Relaxed structures: Ga(010) on W-ended WC(0001) (tungsten carbide structure)

The metal film is strained to fit the substrate, and the learned potential PET-MAD placed it. DFT then relaxed the substrate's upper half and the film's two nearest planes, with the rest of the film rigid.

The strained film alone (60 Ga atoms), relaxed in r2SCAN+rVV10:
60
Lattice="-7.2667 7.5518 0 -7.2667 -7.5518 0 0 0 29.1327" pbc="T T F"
Ga -3.258 2.348 13.7
Ga -6.527 -1.884 13.913
Ga -8.329 -3.837 14.231
Ga -2.8 -0.108 14.442
Ga -6.543 -5.768 14.843
Ga -5.096 3.618 15.03
Ga -7.375 4.706 15.35
Ga -6.959 0.057 15.619
Ga -9.602 0.39 15.672
Ga -4.446 -1.435 15.805
Ga -10.948 -2.077 15.91
Ga -0.631 -0.468 15.887
Ga -11.383 2.213 15.917
Ga -9.038 -5.699 16.021
Ga -12.579 -0.186 16.029
Ga -6.019 -3.426 16.09
Ga -4.537 1.325 16.131
Ga -8.435 -2.081 16.301
Ga -9.694 4.027 16.445
Ga -7.342 2.386 16.553
Ga -9.35 -5.021 18.335
Ga -6.69 -4.281 18.335
Ga -11.05 -2.771 18.335
Ga -3.537 -2 18.335
Ga -7.897 -0.49 18.335
Ga -5.237 0.25 18.335
Ga -12.257 1.02 18.335
Ga -9.597 1.76 18.335
Ga -6.443 4.041 18.335
Ga -8.144 6.291 18.335
Ga -7.417 -6.547 19.76
Ga -4.263 -4.266 19.76
Ga -8.623 -2.756 19.76
Ga -5.964 -2.016 19.76
Ga -12.983 -1.245 19.76
Ga -10.324 -0.505 19.76
Ga -2.81 0.265 19.76
Ga -7.17 1.775 19.76
Ga -4.51 2.515 19.76
Ga -8.87 4.026 19.76
Ga -7.17 -5.776 22.117
Ga -8.87 -3.526 22.117
Ga -5.717 -1.245 22.117
Ga -3.057 -0.505 22.117
Ga -10.077 0.265 22.117
Ga -7.417 1.005 22.117
Ga -11.777 2.515 22.117
Ga -4.263 3.286 22.117
Ga -8.623 4.796 22.117
Ga -5.964 5.536 22.117
Ga -6.443 -3.511 23.541
Ga -3.784 -2.771 23.541
Ga -10.803 -2 23.541
Ga -8.144 -1.261 23.541
Ga -0.63 -0.49 23.541
Ga -12.504 0.25 23.541
Ga -4.99 1.02 23.541
Ga -2.33 1.76 23.541
Ga -9.35 2.531 23.541
Ga -6.69 3.271 23.541

The substrate's slab alone (45 C and 45 W atoms), relaxed in r2SCAN+rVV10:
90
Lattice="-7.2667 7.5518 0 -7.2667 -7.5518 0 0 0 29.1327" pbc="T T F"
C -10.18 -4.195 5.5
C -7.273 -4.195 5.5
C -4.367 -4.195 5.5
C -11.633 -1.677 5.5
C -8.727 -1.677 5.5
C -5.82 -1.677 5.5
C -2.913 -1.677 5.5
C -13.087 0.84 5.5
C -10.18 0.84 5.5
C -7.273 0.84 5.5
C -4.367 0.84 5.5
C -1.46 0.84 5.5
C -8.727 3.357 5.5
C -5.82 3.357 5.5
C -7.273 5.874 5.5
W -8.723 -5.033 6.59
W -5.817 -5.033 6.59
W -10.177 -2.516 6.59
W -7.27 -2.516 6.59
W -4.363 -2.516 6.59
W -11.63 0.001 6.59
W -8.723 0.001 6.59
W -5.817 0.001 6.59
W -2.91 0.001 6.59
W -0.003 0.001 6.59
W -10.177 2.518 6.59
W -7.27 2.518 6.59
W -4.363 2.518 6.59
W -8.723 5.036 6.59
W -5.817 5.036 6.59
C -10.173 -4.196 8.089
C -7.267 -4.196 8.089
C -4.36 -4.196 8.089
C -11.627 -1.678 8.089
C -8.72 -1.678 8.089
C -5.813 -1.678 8.089
C -2.907 -1.678 8.089
C -13.08 0.839 8.089
C -10.173 0.839 8.089
C -7.267 0.839 8.089
C -4.36 0.839 8.089
C -1.453 0.839 8.089
C -8.72 3.356 8.089
C -5.813 3.356 8.089
C -7.267 5.874 8.089
W -8.721 -5.035 9.461
W -5.815 -5.035 9.461
W -10.175 -2.518 9.461
W -7.268 -2.518 9.461
W -4.361 -2.518 9.461
W -11.628 -0.001 9.461
W -8.721 -0.001 9.461
W -5.815 -0.001 9.461
W -2.908 -0.001 9.461
W -0.001 -0.001 9.461
W -10.175 2.517 9.461
W -7.268 2.517 9.461
W -4.361 2.517 9.461
W -8.721 5.034 9.461
W -5.815 5.034 9.461
C -10.175 -4.197 10.906
C -7.268 -4.197 10.906
C -4.361 -4.197 10.906
C -11.628 -1.68 10.906
C -8.722 -1.68 10.906
C -5.815 -1.68 10.906
C -2.908 -1.68 10.906
C -13.082 0.838 10.906
C -10.175 0.838 10.906
C -7.268 0.838 10.906
C -4.362 0.838 10.906
C -1.455 0.838 10.906
C -8.722 3.355 10.906
C -5.815 3.355 10.906
C -7.268 5.872 10.906
W -8.722 -5.035 12.26
W -5.815 -5.035 12.26
W -10.175 -2.518 12.26
W -7.268 -2.518 12.26
W -4.362 -2.518 12.26
W -11.628 -0.001 12.26
W -8.722 -0.001 12.26
W -5.815 -0.001 12.26
W -2.908 -0.001 12.26
W -0.002 -0.001 12.26
W -10.175 2.516 12.26
W -7.268 2.516 12.26
W -4.362 2.516 12.26
W -8.722 5.034 12.26
W -5.815 5.034 12.26

The strained film alone (60 Ga atoms), relaxed in r2SCAN+rVV10:
60
Lattice="-7.2667 7.5518 0 -7.2667 -7.5518 0 0 0 29.1327" pbc="T T F"
Ga -5.289 -4.909 14.742
Ga -9.649 -3.399 14.742
Ga -3.836 -0.378 14.742
Ga -8.196 1.132 14.742
Ga -6.743 5.663 14.742
Ga -7.862 -5.333 14.751
Ga -6.408 -0.802 14.751
Ga -10.768 0.709 14.751
Ga -4.955 3.729 14.751
Ga -9.315 5.24 14.751
Ga -7.144 -3.072 15.958
Ga -4.567 -2.636 15.955
Ga -11.504 -1.562 15.958
Ga -8.927 -1.125 15.955
Ga -1.33 -0.051 15.958
Ga -13.287 0.385 15.955
Ga -5.691 1.459 15.958
Ga -3.114 1.895 15.955
Ga -10.051 2.97 15.958
Ga -7.474 3.406 15.955
Ga -7.424 -3.997 18.294
Ga -11.784 -2.487 18.294
Ga -4.27 -1.716 18.294
Ga -1.611 -0.976 18.294
Ga -8.63 -0.206 18.294
Ga -5.971 0.534 18.294
Ga -12.99 1.304 18.294
Ga -10.331 2.044 18.294
Ga -2.817 2.815 18.294
Ga -7.177 4.325 18.294
Ga -8.151 -6.263 19.718
Ga -4.997 -3.982 19.718
Ga -9.357 -2.472 19.718
Ga -6.697 -1.732 19.718
Ga -11.057 -0.221 19.718
Ga -3.543 0.549 19.718
Ga -7.904 2.06 19.718
Ga -5.244 2.799 19.718
Ga -9.604 4.31 19.718
Ga -6.45 6.591 19.718
Ga -7.904 -5.492 22.075
Ga -5.244 -4.752 22.075
Ga -9.604 -3.242 22.075
Ga -6.45 -0.961 22.075
Ga -3.791 -0.221 22.075
Ga -10.81 0.549 22.075
Ga -8.151 1.289 22.075
Ga -4.997 3.57 22.075
Ga -9.357 5.08 22.075
Ga -6.697 5.82 22.075
Ga -7.177 -3.227 23.5
Ga -4.517 -2.487 23.5
Ga -11.537 -1.716 23.5
Ga -8.877 -0.976 23.5
Ga -1.364 -0.206 23.5
Ga -13.237 0.534 23.5
Ga -5.724 1.304 23.5
Ga -3.064 2.044 23.5
Ga -10.084 2.815 23.5
Ga -7.424 3.555 23.5
